Relaxed structures from a DFT study of SiH2F2 adsorbed on W(110)

They can include metastable forms and reference structures, such as a clean host or a free molecule. Learned potentials proposed many of the starting structures, and made any amorphous part.

A slab (F2H2SiW64), relaxed in rev-vdW-DF2 with the first 32 atoms held:
69
Lattice="10.9878 0 0 -3.6626 10.3594 0 0 0 22.5" pbc="T T F"
W 0 0 6
W 2.747 0 6
W 5.494 0 6
W 8.241 0 6
W -0.916 2.59 6
W 1.831 2.59 6
W 4.578 2.59 6
W 7.325 2.59 6
W -1.831 5.18 6
W 0.916 5.18 6
W 3.663 5.18 6
W 6.41 5.18 6
W -2.747 7.769 6
W 0 7.769 6
W 2.747 7.769 6
W 5.494 7.769 6
W 0.916 1.295 8.243
W 3.663 1.295 8.243
W 6.41 1.295 8.243
W 9.156 1.295 8.243
W 0 3.885 8.243
W 2.747 3.885 8.243
W 5.494 3.885 8.243
W 8.241 3.885 8.243
W -0.916 6.475 8.243
W 1.831 6.475 8.243
W 4.578 6.475 8.243
W 7.325 6.475 8.243
W -1.831 9.064 8.243
W 0.916 9.064 8.243
W 3.663 9.064 8.243
W 6.41 9.064 8.243
W 2.75 0.014 10.473
W 8.242 0 10.491
W -0.91 2.585 10.49
W 1.826 2.595 10.49
W 4.579 2.591 10.496
W 7.325 2.588 10.496
W 0.906 5.185 10.495
W 3.661 5.18 10.491
W 6.404 5.182 10.492
W 9.153 5.166 10.473
W -2.74 7.752 10.484
W -0.007 7.787 10.484
W 2.749 7.767 10.489
W 5.492 7.772 10.489
W -3.653 10.354 10.495
W 1.837 10.357 10.492
W 3.662 1.302 12.643
W 8.241 3.877 12.642
W 7.301 6.461 12.644
W 0.939 9.078 12.644
W 0.907 1.309 12.662
W 6.41 1.295 12.665
W 9.156 1.291 12.659
W 0.008 3.871 12.662
W 2.748 3.888 12.659
W 5.494 3.884 12.665
W -0.907 6.457 12.721
W 1.85 6.478 12.651
W 4.573 6.471 12.661
W -1.839 9.082 12.721
W 3.668 9.068 12.661
W 6.391 9.062 12.651
H -0.601 6.22 14.514
H -2.146 9.319 14.514
Si -1.375 7.769 14.835
F -2.528 7.258 15.838
F -0.224 8.279 15.842

A slab (F2H2SiW64), relaxed in rev-vdW-DF2 with the first 32 atoms held:
69
Lattice="10.9878 0 0 -3.6626 10.3594 0 0 0 22.5" pbc="T T F"
W 0 0 6
W 2.747 0 6
W 5.494 0 6
W 8.241 0 6
W -0.916 2.59 6
W 1.831 2.59 6
W 4.578 2.59 6
W 7.325 2.59 6
W -1.831 5.18 6
W 0.916 5.18 6
W 3.663 5.18 6
W 6.41 5.18 6
W -2.747 7.769 6
W 0 7.769 6
W 2.747 7.769 6
W 5.494 7.769 6
W 0.916 1.295 8.243
W 3.663 1.295 8.243
W 6.41 1.295 8.243
W 9.156 1.295 8.243
W 0 3.885 8.243
W 2.747 3.885 8.243
W 5.494 3.885 8.243
W 8.241 3.885 8.243
W -0.916 6.475 8.243
W 1.831 6.475 8.243
W 4.578 6.475 8.243
W 7.325 6.475 8.243
W -1.831 9.064 8.243
W 0.916 9.064 8.243
W 3.663 9.064 8.243
W 6.41 9.064 8.243
W 8.249 0.012 10.472
W -0.915 2.59 10.496
W 1.836 2.587 10.492
W 4.578 2.59 10.487
W 7.321 2.593 10.492
W 0.908 5.168 10.473
W 3.656 5.184 10.498
W 6.407 5.182 10.486
W 9.152 5.183 10.492
W -2.747 7.77 10.487
W 0.007 7.765 10.498
W 2.747 7.77 10.465
W 5.487 7.774 10.498
W -3.658 10.356 10.492
W -0.912 10.357 10.487
W 1.838 10.355 10.498
W 9.156 1.295 12.645
W 0 3.885 12.645
W 0.919 1.293 12.656
W 3.662 1.294 12.662
W 6.4 1.309 12.655
W 2.757 3.871 12.655
W 5.495 3.885 12.661
W 8.238 3.888 12.656
W -0.931 6.48 12.655
W 1.826 6.468 12.724
W 4.611 6.452 12.658
W 7.325 6.474 12.661
W -1.83 9.066 12.662
W 0.884 9.088 12.66
W 3.667 9.072 12.724
W 6.426 9.06 12.655
H 1.756 6.36 14.537
H 3.751 9.173 14.537
Si 2.757 7.764 14.723
F 3.803 7.023 15.718
F 1.744 8.482 15.764

A slab (F2H2SiW64), relaxed in rev-vdW-DF2 with the first 32 atoms held:
69
Lattice="10.9878 0 0 -3.6626 10.3594 0 0 0 22.5" pbc="T T F"
W 0 0 6
W 2.747 0 6
W 5.494 0 6
W 8.241 0 6
W -0.916 2.59 6
W 1.831 2.59 6
W 4.578 2.59 6
W 7.325 2.59 6
W -1.831 5.18 6
W 0.916 5.18 6
W 3.663 5.18 6
W 6.41 5.18 6
W -2.747 7.769 6
W 0 7.769 6
W 2.747 7.769 6
W 5.494 7.769 6
W 0.916 1.295 8.243
W 3.663 1.295 8.243
W 6.41 1.295 8.243
W 9.156 1.295 8.243
W 0 3.885 8.243
W 2.747 3.885 8.243
W 5.494 3.885 8.243
W 8.241 3.885 8.243
W -0.916 6.475 8.243
W 1.831 6.475 8.243
W 4.578 6.475 8.243
W 7.325 6.475 8.243
W -1.831 9.064 8.243
W 0.916 9.064 8.243
W 3.663 9.064 8.243
W 6.41 9.064 8.243
W 2.742 0.003 10.492
W 8.235 0.005 10.498
W 10.985 0.002 10.487
W 1.831 2.59 10.487
W 4.585 2.586 10.498
W 7.325 2.59 10.465
W 10.066 2.594 10.498
W -1.823 5.191 10.473
W 0.92 5.176 10.492
W 3.666 5.178 10.487
W 6.416 5.175 10.498
W 0 7.769 10.496
W 2.752 7.766 10.492
W 5.494 7.769 10.487
W 8.236 7.773 10.492
W 1.823 10.348 10.473
W -0.916 6.475 12.645
W 0.916 9.064 12.645
W 0.915 1.294 12.661
W 3.646 1.299 12.655
W 6.405 1.288 12.725
W 9.188 1.273 12.659
W 0.016 3.88 12.655
W 2.747 3.886 12.661
W 5.462 3.907 12.659
W 8.246 3.892 12.725
W 1.835 6.472 12.656
W 4.577 6.474 12.661
W 7.315 6.488 12.655
W -1.835 9.067 12.656
W 3.672 9.051 12.655
W 6.41 9.065 12.661
H 6.327 1.183 14.537
H 8.319 4 14.537
Si 7.322 2.592 14.724
F 8.348 1.867 15.748
F 6.289 3.323 15.738

A slab (F2H2SiW64), relaxed in rev-vdW-DF2 with the first 32 atoms held:
69
Lattice="10.9878 0 0 -3.6626 10.3594 0 0 0 22.5" pbc="T T F"
W 0 0 6
W 2.747 0 6
W 5.494 0 6
W 8.241 0 6
W -0.916 2.59 6
W 1.831 2.59 6
W 4.578 2.59 6
W 7.325 2.59 6
W -1.831 5.18 6
W 0.916 5.18 6
W 3.663 5.18 6
W 6.41 5.18 6
W -2.747 7.769 6
W 0 7.769 6
W 2.747 7.769 6
W 5.494 7.769 6
W 0.916 1.295 8.243
W 3.663 1.295 8.243
W 6.41 1.295 8.243
W 9.156 1.295 8.243
W 0 3.885 8.243
W 2.747 3.885 8.243
W 5.494 3.885 8.243
W 8.241 3.885 8.243
W -0.916 6.475 8.243
W 1.831 6.475 8.243
W 4.578 6.475 8.243
W 7.325 6.475 8.243
W -1.831 9.064 8.243
W 0.916 9.064 8.243
W 3.663 9.064 8.243
W 6.41 9.064 8.243
W 2.739 0.007 10.495
W 5.487 0.003 10.49
W 10.969 0.001 10.484
W -0.897 2.589 10.484
W 1.844 2.598 10.473
W 4.585 2.586 10.49
W 7.333 2.582 10.495
W 0.912 5.184 10.492
W 3.664 5.181 10.496
W 6.41 5.178 10.491
W 9.153 5.181 10.489
W -2.744 7.768 10.489
W -0.001 7.771 10.491
W 2.746 7.768 10.496
W 5.498 7.765 10.492
W 4.566 10.351 10.473
W 0.005 3.911 12.644
W 2.754 3.887 12.643
W 6.405 9.038 12.644
W 3.656 9.062 12.642
W 0.935 1.293 12.721
W 3.679 1.292 12.662
W 6.394 1.298 12.662
W 9.138 1.296 12.721
W 5.497 3.886 12.659
W 8.237 3.903 12.651
W -0.914 6.481 12.661
W 1.832 6.475 12.665
W 4.578 6.474 12.665
W 7.324 6.468 12.661
W -1.828 9.046 12.651
W 0.913 9.062 12.659
H 1.26 1.084 14.514
H 8.81 1.505 14.513
Si 10.529 1.293 14.835
F 10.433 0.036 15.839
F -0.363 2.548 15.84
